Relaxed point defects in Bi7Ta3O18 (P1)

Each is one defect in a periodic cell, named by the atoms that it adds and removes. Nearby atoms may have rearranged, and its site needn't be the most stable one. Unless it was free, the lattice is the bulk crystal's, which may come from another functional.

One interstitial Si atom (Bi28O72SiTa12, charge +2), loosely relaxed in r2SCAN:
113
Lattice="-6.6454 -7.6149 0.0366 -6.665 7.6111 0.0318 1.1453 3.7917 -16.2097" pbc="T T T"
Bi -2.283 1.876 -15.991
Bi -8.889 1.952 -16.042
Bi -8.89 5.619 -16.042
Bi -2.277 5.696 -15.969
O -7.64 3.796 -15.789
O -4.466 -1.618 -15.188
O -4.377 1.544 -15.157
O -0.936 3.813 -15.237
O -4.383 6.034 -15.161
O -4.468 9.203 -15.197
O -7.585 0.022 -15.074
O -7.625 7.547 -15.088
O -8.987 2.216 -13.828
O -8.999 5.354 -13.833
O -2.282 2.084 -13.695
O -2.289 5.507 -13.688
O -11.533 3.79 -13.538
O -4.551 3.793 -13.474
Ta -4.35 -1.907 -13.216
Ta -11.006 1.877 -13.186
Bi -7.467 3.791 -13.222
Bi -0.923 3.793 -13.154
Ta -4.301 1.866 -13.096
Ta -4.313 5.723 -13.097
Bi -7.791 0.009 -12.997
Bi -7.806 7.576 -13.011
O -3.838 -0.065 -12.912
O -3.851 7.652 -12.913
O -6.182 -1.584 -12.805
O -6.15 1.562 -12.806
O -6.163 6.02 -12.814
O -6.199 9.168 -12.833
O -10.244 2.525 -11.415
O -10.243 5.066 -11.411
O -3.697 2.225 -11.314
O -3.712 5.369 -11.313
Si -9.04 3.796 -11.043
O -8.32 2.569 -9.938
O -8.32 5.026 -9.93
O -9.595 0.003 -9.788
O -2.948 -0.023 -9.82
Bi -6.359 -3.817 -9.57
Bi -6.118 3.803 -9.585
O -8.069 -2.286 -9.463
Bi -6.778 0.009 -9.479
Ta -3.278 1.88 -9.45
O -1.415 2.256 -9.508
Bi -6.797 7.588 -9.472
Ta -3.412 -1.821 -9.355
Ta -3.284 5.718 -9.448
O -5.325 -1.577 -9.337
O -11.983 1.549 -9.315
Ta -10.071 1.801 -9.327
O -5.324 1.614 -9.14
O -10.513 3.795 -9.058
O -5.337 5.974 -9.136
O -3.769 3.796 -9.024
O -6.419 -3.833 -7.475
O -3.053 -1.573 -7.524
O -9.72 1.562 -7.494
O -6.47 3.776 -7.523
O -9.855 -1.577 -7.411
O -6.948 0.002 -7.398
O -3.209 1.562 -7.439
O -6.954 7.644 -7.387
Bi -2.086 3.808 -6.743
Bi -8.698 3.799 -6.642
Bi -5.395 1.914 -6.323
Bi -5.398 5.673 -6.286
Bi -2.156 0.034 -6.152
Bi -5.512 -1.986 -6.124
Bi -8.81 -0.044 -6.128
Bi -12.197 1.983 -6.112
O -4.147 -3.794 -5.695
O -4.137 3.803 -5.75
O -11.064 -0.016 -5.358
O -4.418 -0.042 -5.384
O -1.108 2.25 -5.398
O -7.794 -2.252 -5.342
O -7.848 2.243 -5.323
O -7.836 5.356 -5.339
O -5.596 -2.249 -3.867
O -5.589 2.198 -3.892
O -5.598 5.384 -3.88
O -5.593 -5.386 -3.845
O -7.216 -0.016 -3.823
O -0.563 0 -3.839
Bi -4.028 -3.792 -3.306
Ta -7.588 -1.894 -3.291
Ta -7.57 1.883 -3.345
Ta -0.926 1.893 -3.331
Bi -4.106 3.779 -3.35
Ta -7.579 5.707 -3.345
O -2.817 -1.554 -3.175
Bi -11.118 -0.011 -3.152
Bi -4.456 0.007 -3.172
O -2.814 1.521 -3.24
O -9.46 -1.531 -3.108
O -9.455 1.511 -3.092
O -7.85 -3.808 -2.902
O -7.837 3.791 -2.9
O -7.059 -6.005 -1.469
O -6.983 -1.593 -1.48
O -6.968 1.596 -1.493
O -7.048 5.981 -1.492
O -4.59 -3.685 -1.153
O -4.605 3.727 -1.175
O -11.144 -0.012 -0.623
O -4.333 0.001 -0.624
Bi -6.563 -3.787 -0.28
Bi -6.579 3.775 -0.331
Bi -13.232 -0.033 0.043
Bi -6.55 0.022 0.014

One interstitial Si atom (Bi28O72SiTa12, charge +4), loosely relaxed in r2SCAN:
113
Lattice="-6.6454 -7.6149 0.0366 -6.665 7.6111 0.0318 1.1453 3.7917 -16.2097" pbc="T T T"
Bi -5.449 3.861 -16.059
Bi -8.937 1.881 -15.983
Bi -2.301 1.926 -15.958
Bi -12.06 3.733 -16.046
Bi -2.314 5.676 -16
Bi -8.891 5.653 -15.941
O -4.429 -1.649 -15.272
O -4.457 9.213 -15.255
O -7.216 -0.037 -15.241
O -4.43 1.588 -15.247
O -4.471 5.971 -15.245
O -7.298 7.615 -15.202
O -7.844 3.769 -15.072
O -1.213 3.833 -15.116
O -9.014 1.566 -13.696
O -2.361 1.619 -13.662
O -9.007 5.977 -13.677
O -2.374 6 -13.712
O -10.68 3.781 -13.648
O -4.022 3.79 -13.642
Ta -4.368 -1.929 -13.206
Bi -7.507 -0.022 -13.178
Ta -11.039 1.879 -13.17
Ta -4.391 1.893 -13.166
Ta -4.384 5.688 -13.144
Bi -7.522 7.607 -13.143
O -6.239 -2.282 -13.01
O -4.758 -0.023 -12.982
O -6.269 2.236 -13.037
Bi -7.91 3.778 -12.975
Bi -1.259 3.803 -13.023
O -6.262 5.315 -12.997
O -4.802 7.597 -12.964
O -6.268 9.868 -13.036
O -3.7 -2.179 -11.409
O -10.372 2.136 -11.372
O -3.769 5.463 -11.357
O -3.851 2.124 -11.335
Bi -6.355 -3.774 -9.841
O -7.955 -2.273 -9.762
O -2.793 -0.011 -9.755
O -1.331 2.287 -9.824
O -9.392 -0.001 -9.713
O -7.927 2.247 -9.727
O -7.933 5.362 -9.67
Ta -3.182 -1.918 -9.571
Bi -6.714 0.098 -9.591
Bi -6.285 3.846 -9.621
Bi -6.66 7.501 -9.58
Ta -9.826 1.911 -9.544
Ta -3.16 1.892 -9.539
Ta -3.187 5.726 -9.489
O -5.187 -1.609 -9.174
O -11.81 1.536 -9.097
O -5.181 5.975 -9.059
O -5.196 1.625 -8.971
O -10.156 3.794 -9.048
O -3.514 3.802 -9.028
O -6.419 -3.855 -7.762
O -3.112 -1.622 -7.499
O -6.924 0.029 -7.499
O -9.705 1.612 -7.46
O -3.042 1.63 -7.468
O -6.628 3.751 -7.516
O -6.975 7.688 -7.499
O -9.579 -1.652 -7.438
Bi -5.376 -1.832 -6.862
Bi -12.058 1.8 -6.853
Bi -2.103 3.843 -6.797
Bi -5.27 1.857 -6.653
Bi -8.6 3.759 -6.58
Bi -2.169 -0.098 -6.249
Bi -8.816 0.061 -6.208
Bi -5.411 5.643 -6.21
O -4.131 3.8 -5.807
O -4.943 -3.772 -5.538
O -4.448 -0.063 -5.529
O -11.061 -0.013 -5.447
O -7.743 5.433 -5.378
O -7.791 2.202 -5.268
O -7.398 -5.034 -5.162
O -7.429 -2.564 -5.159
Si -6.307 -3.795 -4.576
O -5.615 5.405 -3.875
O -0.55 0.055 -3.808
O -7.221 -0.06 -3.68
O -5.614 2.14 -3.544
O -5.768 -5.033 -3.419
O -5.803 -2.575 -3.402
O -2.922 1.502 -3.372
Bi -4.529 -0.025 -3.308
Ta -7.537 1.862 -3.28
Bi -4.074 3.763 -3.315
Ta -7.548 5.74 -3.306
O -2.803 -1.564 -3.235
O -9.592 -1.509 -3.242
Bi -11.147 0.06 -3.22
Ta -1.054 1.817 -3.178
Bi -3.773 -3.822 -3.089
Ta -7.731 -1.847 -3.082
O -9.523 1.582 -3.124
O -7.865 3.815 -2.908
O -8.121 -3.819 -2.824
O -7.071 6.065 -1.482
O -7.379 -6.11 -1.316
O -7.418 -1.545 -1.261
O -7.307 1.564 -1.348
O -4.409 3.823 -1.099
O -4.203 -3.791 -0.999
O -4.544 0.017 -0.705
O -11.159 -0.017 -0.639
Bi -6.57 3.784 -0.357
Bi -6.52 -3.814 -0.318

One interstitial Si atom (Bi28O72SiTa12), loosely relaxed in r2SCAN:
113
Lattice="-6.6454 -7.6149 0.0366 -6.665 7.6111 0.0318 1.1453 3.7917 -16.2097" pbc="T T T"
Bi -5.497 -3.832 -16.041
Bi -2.307 1.908 -15.974
Bi -5.5 3.792 -16.023
Bi -8.949 5.647 -15.948
O -7.253 -0.035 -15.291
O -4.429 5.991 -15.251
O -4.431 9.172 -15.274
O -4.403 -1.63 -15.23
O -4.406 1.591 -15.203
O -1.233 3.821 -15.163
O -7.291 7.594 -15.218
O -7.893 3.757 -15.125
O -8.989 1.571 -13.67
O -2.316 1.598 -13.671
O -8.976 5.977 -13.669
O -10.616 3.78 -13.647
O -3.929 3.794 -13.604
O -2.342 5.995 -13.628
Ta -4.354 -1.929 -13.182
Bi -7.541 -0.016 -13.22
Ta -11.005 1.882 -13.216
Ta -4.358 1.883 -13.166
Ta -4.347 5.7 -13.204
Bi -7.493 7.59 -13.155
Bi -1.303 3.828 -13.075
O -6.229 5.297 -13.083
O -6.236 9.882 -13.071
O -6.217 -2.316 -13.016
O -6.217 2.283 -13.037
Bi -7.931 3.762 -13.018
O -4.785 7.6 -12.967
O -4.722 -0.022 -12.933
O -3.707 -2.209 -11.423
O -3.746 2.129 -11.363
O -10.374 2.15 -11.399
O -3.813 5.494 -11.35
O -7.844 5.37 -9.998
Bi -6.178 -3.743 -9.949
O -9.291 -0.023 -9.852
O -2.678 0.016 -9.909
O -7.819 2.213 -9.899
O -7.883 -2.33 -9.755
O -1.204 2.319 -9.813
Bi -6.555 0.12 -9.72
Bi -6.2 3.844 -9.736
Bi -6.613 7.543 -9.675
Ta -3.03 -1.889 -9.578
Ta -9.699 1.885 -9.614
Ta -3.093 5.695 -9.555
Ta -3.049 1.931 -9.548
O -5.1 -1.619 -9.227
O -11.709 1.516 -9.187
O -5.14 1.681 -9.083
O -9.974 3.787 -9.136
O -3.508 3.809 -9.15
O -5.198 5.937 -9.063
O -5.964 -3.891 -7.881
O -2.717 -1.596 -7.664
O -6.862 0.022 -7.653
O -3.088 1.492 -7.584
O -9.633 1.58 -7.562
O -6.611 3.814 -7.624
O -6.854 7.778 -7.603
O -9.791 -1.492 -7.544
Bi -11.893 1.763 -6.963
Bi -5.497 -1.791 -6.909
Bi -5.124 1.917 -6.7
Bi -5.157 5.687 -6.657
Bi -8.632 3.831 -6.61
Bi -8.032 -3.597 -6.467
Bi -8.738 -0.022 -6.201
Bi -2.116 0.017 -6.219
O -4.356 3.821 -5.904
O -4.535 -3.813 -5.506
O -10.858 -0.04 -5.376
O -4.227 0.047 -5.383
O -8.026 2.217 -5.164
O -8.018 5.352 -5.154
O -8.774 -2.294 -4.752
O -2.147 2.192 -4.764
Si -6 -3.842 -4.745
O -6.047 -5.152 -3.728
O -6.057 -2.518 -3.736
O -7.425 -0.081 -3.688
O -0.747 0.042 -3.685
O -5.678 2.165 -3.615
O -5.675 5.417 -3.633
Bi -4.134 3.792 -3.537
Ta -7.561 1.81 -3.276
Ta -7.555 5.764 -3.259
Bi -4.532 -0.084 -3.177
Ta -7.936 -1.906 -3.051
Bi -11.185 0.069 -3.144
Ta -1.295 1.869 -3.128
Bi -10.245 3.804 -3.008
O -2.907 -1.61 -2.911
O -9.571 1.586 -2.873
O -7.972 3.786 -2.775
O -8.162 -3.821 -2.499
O -9.725 -1.418 -2.439
O -3.076 1.383 -2.414
O -7.216 1.518 -1.346
O -7.213 6.044 -1.344
O -7.248 -6.042 -1.207
O -7.229 -1.569 -1.243
O -4.424 3.796 -1.17
O -4.226 -3.803 -1.012
O -4.606 -0.038 -0.656
O -11.256 0.01 -0.643
Bi -6.585 -3.844 -0.353
Bi -6.577 3.778 -0.382
Bi -3.498 1.877 -0.052
Bi -10.159 -1.905 0.02

One interstitial Si atom (Bi28O72SiTa12, charge +1, atomic moments summing to 0.7 μB), loosely relaxed in r2SCAN:
113
Lattice="-6.6454 -7.6149 0.0366 -6.665 7.6111 0.0318 1.1453 3.7917 -16.2097" pbc="T T T"
Bi -2.018 2.06 -15.958
Si -4.561 0.011 -15.942
Bi -9.243 1.877 -15.839
Bi -8.822 5.599 -15.783
Bi -2.573 5.717 -15.845
O -4.707 5.937 -15.156
O -4.711 9.261 -15.169
O -4.51 -1.405 -15.1
O -7.582 -0.004 -15.038
O -4.725 1.355 -15.039
O -7.402 7.641 -15.024
O -7.842 3.771 -14.936
O -1.281 3.931 -14.931
O -9.232 1.607 -13.576
O -10.922 3.811 -13.588
O -4.254 3.772 -13.623
O -9.111 5.917 -13.589
O -2.579 6.008 -13.589
O -2.473 1.676 -13.545
Ta -11.251 1.925 -13.055
Ta -4.515 1.898 -13.055
Ta -4.586 5.675 -13.068
Ta -4.504 -1.926 -13.029
Bi -7.765 0.007 -12.997
Bi -7.735 7.667 -12.976
O 0.195 2.263 -12.85
O -4.972 7.603 -12.878
O -6.383 -2.225 -12.782
O -6.407 2.193 -12.799
Bi -8.02 3.761 -12.822
Bi -1.425 3.837 -12.841
O -4.778 -0.021 -12.706
O -6.42 5.298 -12.706
O -3.756 -2.246 -11.327
O -10.543 2.168 -11.301
O -3.867 2.213 -11.281
O -3.815 5.394 -11.346
O -9.432 -0.011 -9.853
O -2.787 -0.012 -9.847
O -7.938 2.315 -9.797
O -1.278 2.311 -9.774
Bi -6.16 -3.75 -9.703
O -7.918 -2.307 -9.709
Bi -6.158 3.864 -9.668
O -7.916 5.316 -9.653
Ta -3.123 -1.904 -9.466
Bi -6.553 -0.031 -9.529
Ta -9.756 1.898 -9.504
Ta -3.103 1.896 -9.511
Ta -3.148 5.726 -9.497
Bi -6.571 7.56 -9.546
O -5.16 -1.639 -9.091
O -5.164 5.976 -9.102
O -11.797 1.546 -8.989
O -5.145 1.57 -8.985
O -10.204 3.789 -9.043
O -3.531 3.804 -9.042
O -6.288 -3.876 -7.614
O -6.318 3.726 -7.572
O -9.592 -1.576 -7.505
O -2.983 -1.598 -7.514
O -9.593 1.571 -7.531
O -2.983 1.583 -7.518
O -6.844 7.699 -7.459
O -6.818 0.086 -7.44
Bi -1.937 3.814 -6.811
Bi -12.027 1.792 -6.706
Bi -5.329 1.808 -6.689
Bi -8.561 3.759 -6.687
Bi -5.233 -2.042 -6.352
Bi -5.293 5.56 -6.265
Bi -8.726 0.006 -6.219
Bi -2.076 -0.015 -6.243
O -3.905 3.813 -5.662
O -0.834 2.216 -5.589
O -7.53 -2.2 -5.546
O -11.021 -0.055 -5.468
O -4.366 -0.075 -5.523
O -10.54 3.833 -5.544
O -7.561 2.265 -5.377
O -7.602 5.36 -5.443
O -5.46 5.315 -3.968
O -5.436 -2.215 -3.888
O -6.999 7.585 -3.943
O -6.984 0.023 -3.846
O -2.7 1.55 -3.669
O -5.438 -5.453 -3.628
Ta -7.431 -1.845 -3.565
Ta -0.758 1.831 -3.642
O -5.479 2.201 -3.568
O -9.32 -1.532 -3.525
Bi -3.996 -3.834 -3.39
O -9.363 1.522 -3.421
Ta -7.449 1.907 -3.39
Bi -3.978 3.761 -3.406
Ta -7.443 5.69 -3.432
O -7.666 -3.819 -3.264
O -2.623 -1.5 -3.321
Bi -10.988 0.009 -3.309
Bi -4.328 0.043 -3.341
O -7.754 3.807 -2.95
O -7.408 -6.043 -1.592
O -7.225 -1.658 -1.595
O -6.778 6.072 -1.644
O -7.283 1.514 -1.432
Bi -7.942 -3.847 -0.954
O -4.608 3.85 -0.903
O -4.41 -3.744 -0.702
O -4.561 0.018 -0.657
O -11.241 0.116 -0.428
Bi -6.72 3.822 -0.338
Bi -6.656 -0.098 -0.063
Bi -0.086 0.019 -0.138

One interstitial Si atom (Bi28O72SiTa12, charge +3, atomic moments summing to 0.7 μB), loosely relaxed in r2SCAN:
113
Lattice="-6.6454 -7.6149 0.0366 -6.665 7.6111 0.0318 1.1453 3.7917 -16.2097" pbc="T T T"
Bi -5.449 3.855 -16.053
Bi -8.919 1.879 -15.992
Bi -2.293 1.909 -15.989
Bi -12.045 3.734 -16.03
Bi -8.878 5.665 -15.961
Bi -2.292 5.672 -16.012
O -4.411 -1.653 -15.276
O -7.197 -0.045 -15.265
O -4.412 1.586 -15.26
O -4.456 5.967 -15.259
O -4.446 9.213 -15.255
O -7.266 7.61 -15.21
O -7.815 3.782 -15.07
O -1.186 3.828 -15.126
O -8.997 1.561 -13.693
O -2.343 1.611 -13.672
O -8.991 5.991 -13.68
O -2.359 6.001 -13.725
O -10.652 3.781 -13.641
O -4.006 3.788 -13.65
Ta -4.34 -1.929 -13.202
Bi -7.474 -0.03 -13.201
Ta -11.008 1.877 -13.16
Ta -4.365 1.891 -13.166
Ta -4.361 5.686 -13.152
Bi -7.5 7.608 -13.152
O -6.25 2.231 -13.057
O -6.218 -2.283 -13.03
O -4.747 -0.024 -12.993
Bi -7.876 3.776 -12.978
Bi -1.232 3.797 -13.034
O -6.245 5.322 -13.015
O -4.781 7.596 -12.974
O -6.243 9.868 -13.047
O -3.697 -2.166 -11.401
O -10.368 2.127 -11.359
O -3.768 5.464 -11.367
O -3.848 2.116 -11.343
O -1.334 2.266 -9.879
Bi -6.369 -3.774 -9.839
O -7.959 -2.253 -9.825
O -9.414 0.012 -9.701
O -2.812 -0.021 -9.738
O -7.949 2.262 -9.688
Bi -6.711 0.111 -9.605
Bi -6.282 3.849 -9.592
O -7.959 5.353 -9.64
Bi -6.674 7.501 -9.59
Ta -3.194 -1.928 -9.547
Ta -9.837 1.927 -9.512
Ta -3.161 1.887 -9.523
Ta -3.181 5.736 -9.496
O -5.212 -1.586 -9.17
O -11.835 1.524 -9.093
O -10.254 3.795 -9.066
O -5.176 5.988 -9.074
O -5.201 1.623 -8.988
O -3.489 3.806 -9.033
O -6.503 -3.848 -7.769
O -9.548 -1.649 -7.459
O -3.161 -1.643 -7.468
O -6.973 0.067 -7.513
O -2.987 1.634 -7.493
O -6.469 3.78 -7.491
O -6.998 7.65 -7.505
O -9.765 1.621 -7.426
Bi -5.428 -1.806 -6.856
Bi -12.107 1.779 -6.85
Bi -2.155 3.817 -6.771
Bi -5.444 1.912 -6.628
Bi -8.744 3.758 -6.362
Bi -2.23 -0.072 -6.256
Bi -5.496 5.607 -6.271
Bi -8.865 0.043 -6.214
O -4.177 3.782 -5.739
O -5.036 -3.76 -5.566
O -4.471 -0.101 -5.512
O -11.099 0.03 -5.463
O -7.653 5.469 -5.383
O -7.565 2.153 -5.317
O -7.456 -5.034 -5.142
O -7.482 -2.562 -5.131
Si -6.359 -3.793 -4.567
O -0.526 0.055 -3.767
O -5.598 5.414 -3.808
O -7.177 -0.067 -3.647
O -5.789 -5.038 -3.434
O -5.823 -2.575 -3.402
O -2.913 1.487 -3.372
O -5.584 2.142 -3.432
O -2.789 -1.582 -3.281
O -9.581 -1.49 -3.268
Bi -4.522 -0.041 -3.31
Bi -11.151 0.063 -3.264
O -9.491 1.589 -3.276
Ta -7.508 1.853 -3.273
Bi -4.058 3.779 -3.32
Ta -7.522 5.742 -3.293
Ta -1.054 1.813 -3.156
Bi -10.398 3.794 -3.164
Ta -7.728 -1.841 -3.066
O -7.857 3.807 -2.934
O -8.116 -3.819 -2.796
O -7.118 6.058 -1.449
O -7.393 -6.108 -1.288
O -7.373 1.545 -1.337
O -7.447 -1.552 -1.233
O -4.362 3.845 -1.061
O -4.161 -3.797 -1.017
O -11.15 -0.015 -0.652
O -4.536 0.005 -0.713
Bi -6.543 3.789 -0.351
Bi -6.478 -3.82 -0.338
